Relaxed structures from a DFT study of these cases:
- solid Hf(C5H5)2(OMe)Cl; molecular crystal, 8 formula units per primitive cell, hypothetical packing copied from the Ti analogue
- gaseous Hf(C5H5)2(OMe)Cl; 8 formula units per primitive cell, hypothetical packing copied from the Ti analogue

They can include metastable forms, forms that only their symmetry keeps from distorting, and reference structures, such as a clean host or a free molecule. Many lattices were held, and may come from another functional.

The crystal (HfC11H13OCl), relaxed in rev-vdW-DF2 with the lattice free:
{"group": "Pbca", "cell": {"a": 11.504, "b": 15.028, "c": 12.519}, "sites": [["C", "8c", 0.012, 0.0891, 0.7748], ["C", "8c", 0.051, 0.5294, 0.7924], ["C", "8c", 0.0661, 0.6255, 0.6497], ["C", "8c", 0.0981, 0.6499, 0.3291], ["C", "8c", 0.1133, 0.6739, 0.2203], ["C", "8c", 0.1679, 0.5284, 0.7574], ["C", "8c", 0.1788, 0.5897, 0.6714], ["C", "8c", 0.204, 0.6676, 0.3838], ["C", "8c", 0.2152, 0.2019, 0.3085], ["C", "8c", 0.2237, 0.0633, 0.9906], ["C", "8c", 0.2287, 0.7065, 0.2077], ["Cl", "8c", 0.0363, 0.1918, 0.5496], ["H", "8c", 0.0156, 0.0079, 0.3596], ["H", "8c", 0.0186, 0.6239, 0.3645], ["H", "8c", 0.044, 0.6735, 0.5875], ["H", "8c", 0.0494, 0.6681, 0.1565], ["H", "8c", 0.1039, 0.1053, 0.7688], ["H", "8c", 0.1273, 0.2239, 0.3267], ["H", "8c", 0.1501, 0.0305, 0.9494], ["H", "8c", 0.1948, 0.0821, 0.0715], ["H", "8c", 0.2047, 0.5144, 0.9985], ["H", "8c", 0.2205, 0.6586, 0.4686], ["H", "8c", 0.2322, 0.2293, 0.1333], ["H", "8c", 0.2381, 0.0105, 0.2923], ["H", "8c", 0.2414, 0.1043, 0.6279], ["Hf", "8c", 0.1311, 0.6827, 0.8283], ["O", "8c", 0.2405, 0.6398, 0.9345]]}

A free molecule (11 C, 1 Cl, 13 H, 1 Hf and 1 O atoms), relaxed in rev-vdW-DF2:
27
pbc="F F F"
H 2.545 1.92 1.108
H 1.482 2.737 2.299
H 2.276 1.186 2.717
H 1.802 1.899 -1.127
H -0.32 1.112 -2.579
H 3.129 -0.313 -0.313
H -0.306 -1.596 -2.679
H 1.823 -2.46 -1.274
H -2.415 1.023 -1.356
H -2.437 -1.685 -1.367
H -2.068 1.838 1.19
H -2.11 -2.522 1.172
H -1.882 -0.351 2.751
Cl 0.846 -2.211 1.515
O 0.677 1.048 1.428
C 1.792 1.753 1.903
C 1.541 0.87 -1.364
C 0.406 0.456 -2.106
C 2.24 -0.289 -0.94
C 0.418 -0.97 -2.163
C 1.55 -1.424 -1.448
C -2.298 0.378 -0.489
C -2.322 -1.049 -0.493
C -2.154 0.808 0.856
C -2.171 -1.489 0.842
C -2.055 -0.343 1.677
Hf 0.011 -0.327 0.24

A free molecule (11 C, 1 Cl, 13 H, 1 Hf and 1 O atoms), relaxed in rev-vdW-DF2:
27
pbc="F F F"
H 1.518 -2.452 1.753
H 3.097 -1.995 1.044
H 2.536 -1.213 2.553
H -0.067 2.553 -2.354
H 2.22 2.476 -0.93
H -2.126 2.202 -0.65
H 1.583 2.063 1.653
H -1.099 1.872 1.835
H -0.823 -2.029 -2.547
H 0.186 -3.124 -0.309
H -2.578 -0.114 -1.836
H -0.944 -1.878 1.812
H -2.66 -0.03 0.87
Cl 1.468 -0.238 -2.46
O 1.607 -0.596 0.817
C 2.21 -1.606 1.574
C 0.004 2.426 -1.277
C 1.216 2.39 -0.522
C -1.072 2.229 -0.386
C 0.88 2.185 0.833
C -0.531 2.043 0.923
C -1.1 -1.766 -1.531
C -0.567 -2.339 -0.351
C -2.005 -0.74 -1.156
C -1.157 -1.68 0.763
C -2.047 -0.696 0.268
Hf 0.249 0.055 -0.388

A free molecule (11 C, 1 Cl, 13 H, 1 Hf and 1 O atoms), relaxed in rev-vdW-DF2:
27
pbc="F F F"
H -2.517 -1.83 -1.372
H -2.193 -0.933 -2.885
H -1.408 -2.519 -2.601
H 2.245 2.172 1.127
H 1.906 2.505 -1.525
H 2.469 -0.479 1.607
H 1.887 0.075 -2.683
H 2.224 -1.775 -0.75
H -1.7 2.251 1.719
H -3.139 0.358 0.458
H 0.432 1.067 2.864
H -1.899 -2.014 0.829
H 0.314 -1.581 2.291
Cl -1.01 2.304 -1.233
O -0.641 -0.93 -1.532
C -1.736 -1.583 -2.117
C 2.212 1.379 0.383
C 2.049 1.556 -1.016
C 2.319 -0.015 0.635
C 2.046 0.279 -1.627
C 2.209 -0.697 -0.606
C -1.472 1.189 1.703
C -2.234 0.187 1.037
C -0.345 0.57 2.287
C -1.582 -1.054 1.229
C -0.399 -0.823 1.977
Hf -0.037 0.341 -0.202
